Relaxed structures from a DFT study of a vacancy of Hf next to a vacancy of O in HfZrO4 (Pc); polar orthorhombic phase, Hf and Zr in alternate (001) planes, on the O site with 2 Hf and 1 Zr at a mean 2.11 Å

They can include metastable forms, forms that only their symmetry keeps from distorting, and reference structures, such as a clean host or a free molecule. Many lattices were held, and may come from another functional. Learned potentials proposed many of the starting structures, and made any amorphous part.

A supercell with the defect (23 Hf, 95 O and 24 Zr atoms, charge -3, net moment 1 μB), relaxed in HSE06:
142
Lattice="-5.2731 -10.1022 5.0861 -5.25 5.0511 -10.1482 5.2808 -5.0511 -10.1641" pbc="T T T"
Zr -0.148 -1.171 -17.761
O -1.398 -4.881 -16.493
O -1.327 0.238 -16.477
O -0.706 -2.183 -15.959
O -3.294 -2.931 -15.871
Hf -2.436 -6.231 -15.231
Hf 0.173 -3.844 -15.231
Hf -2.474 -1.131 -15.23
O -3.802 -5.263 -13.953
O -1.174 -4.892 -13.983
O -1.164 0.162 -13.978
O -3.746 -0.309 -13.851
O -4.531 -7.939 -13.42
O -1.903 -7.249 -13.441
O -4.556 -2.9 -13.387
O 0.728 -2.864 -13.44
O -1.872 -2.226 -13.41
Zr -2.767 -8.927 -12.68
Zr -5.413 -6.259 -12.673
Zr -0.141 -6.249 -12.7
Zr -2.787 -3.855 -12.687
Zr 2.497 -3.858 -12.699
Zr -0.153 -1.179 -12.686
Zr -2.84 1.156 -12.698
O -4.002 -10.301 -11.403
O -1.376 -9.921 -11.409
O -4.041 -5.228 -11.404
O 1.235 -5.233 -11.45
O -1.398 -4.884 -11.437
O 3.854 -4.859 -11.414
O -4.029 -0.211 -11.351
O -1.395 0.18 -11.415
O -3.332 -7.908 -10.886
O -0.701 -7.257 -10.901
O 1.922 -2.844 -10.916
O -5.978 -2.196 -10.864
O -0.716 -2.189 -10.871
O -5.936 -7.23 -10.84
O -3.321 -2.871 -10.837
O -3.266 2.13 -10.688
Hf 0.193 -3.885 -10.178
Hf -2.427 -11.274 -10.147
Hf -5.067 -8.933 -10.143
Hf 0.227 -8.903 -10.137
Hf -2.433 -6.226 -10.145
Hf 2.813 -6.214 -10.133
Hf -5.079 -3.862 -10.148
Hf -2.442 -1.164 -10.144
Hf -5.057 1.197 -10.144
O -3.798 -10.271 -8.886
O -1.162 -9.938 -8.898
O -3.827 -5.253 -8.889
O 1.41 -5.201 -8.944
O -1.195 -4.855 -8.93
O 4.084 -4.892 -8.9
O -6.456 -4.849 -8.869
O -3.818 -0.192 -8.851
O -6.443 0.183 -8.876
O -1.186 0.206 -8.897
O -1.908 -7.267 -8.404
O -7.194 -7.244 -8.36
O 0.7 -2.854 -8.425
O -1.916 -12.272 -8.348
O -4.558 -7.928 -8.333
O 0.711 -7.921 -8.329
O 3.328 -7.223 -8.328
O -4.564 -2.869 -8.342
O -7.197 -2.176 -8.327
O -1.911 -2.163 -8.313
O -4.569 2.164 -8.281
Zr -0.132 -1.182 -7.652
Zr -0.139 -11.288 -7.613
Zr -2.764 -8.902 -7.6
Zr 2.472 -8.898 -7.589
Zr -5.429 -6.238 -7.614
Zr -8.05 -3.885 -7.603
Zr -2.763 -3.886 -7.61
Zr -5.415 -1.182 -7.611
Zr -2.786 1.182 -7.605
Zr -0.13 -6.169 -7.542
Zr 2.402 -3.857 -7.528
O -1.541 -5.031 -6.464
O 1.419 -5.433 -6.447
O -4.044 -10.283 -6.33
O 1.22 -10.304 -6.331
O -1.407 -9.939 -6.334
O -9.301 -5.244 -6.303
O -4.103 -5.193 -6.342
O -6.696 -4.875 -6.323
O -4.07 -0.168 -6.313
O -1.441 0.098 -6.337
O 1.927 -2.716 -5.965
O -0.707 -12.318 -5.815
O -3.351 -7.896 -5.811
O -0.699 -7.281 -5.784
O -5.973 -7.233 -5.778
O -8.609 -2.864 -5.784
O -3.275 -2.853 -5.78
O -5.966 -2.2 -5.793
O -3.332 2.18 -5.766
Hf 0.174 -13.995 -5.065
Hf -2.432 -11.299 -5.058
Hf -5.069 -8.918 -5.082
Hf -2.423 -6.197 -5.06
Hf -5.092 -3.884 -5.07
Hf 0.194 -8.926 -5.043
Hf -7.714 -6.24 -5.042
Hf -2.52 -1.141 -5.032
O -3.795 -10.262 -3.818
O -1.177 -9.953 -3.807
O -3.89 -5.257 -3.823
O -9.093 -5.24 -3.788
O -6.468 -4.863 -3.803
O -1.346 -4.93 -3.756
O -3.85 -0.167 -3.809
O -1.231 0.209 -3.826
O -1.89 -12.314 -3.313
O -4.569 -7.924 -3.264
O -1.905 -7.296 -3.288
O -4.536 -2.865 -3.295
O -1.932 -2.155 -3.287
O -7.196 -7.203 -3.208
O 0.715 -2.892 -2.846
Zr -0.147 -6.144 -2.612
Zr -2.745 -3.905 -2.586
Zr -2.777 -8.911 -2.517
Zr -5.41 -6.234 -2.524
Zr -0.172 -1.221 -2.509
O -4.096 -10.241 -1.255
O -1.433 -9.935 -1.255
O -4.02 -5.231 -1.256
O -1.384 -4.84 -1.237
O -3.357 -7.895 -0.698
O -5.988 -7.268 -0.711
O -3.341 -2.849 -0.706
O -0.719 -2.152 -0.621
Hf -2.481 -11.314 -0.001
Hf -5.096 -8.938 0.022
Hf -2.427 -6.219 0.004
O -3.858 -10.305 1.273
O -3.821 -5.23 1.275
O -4.571 -7.935 1.817
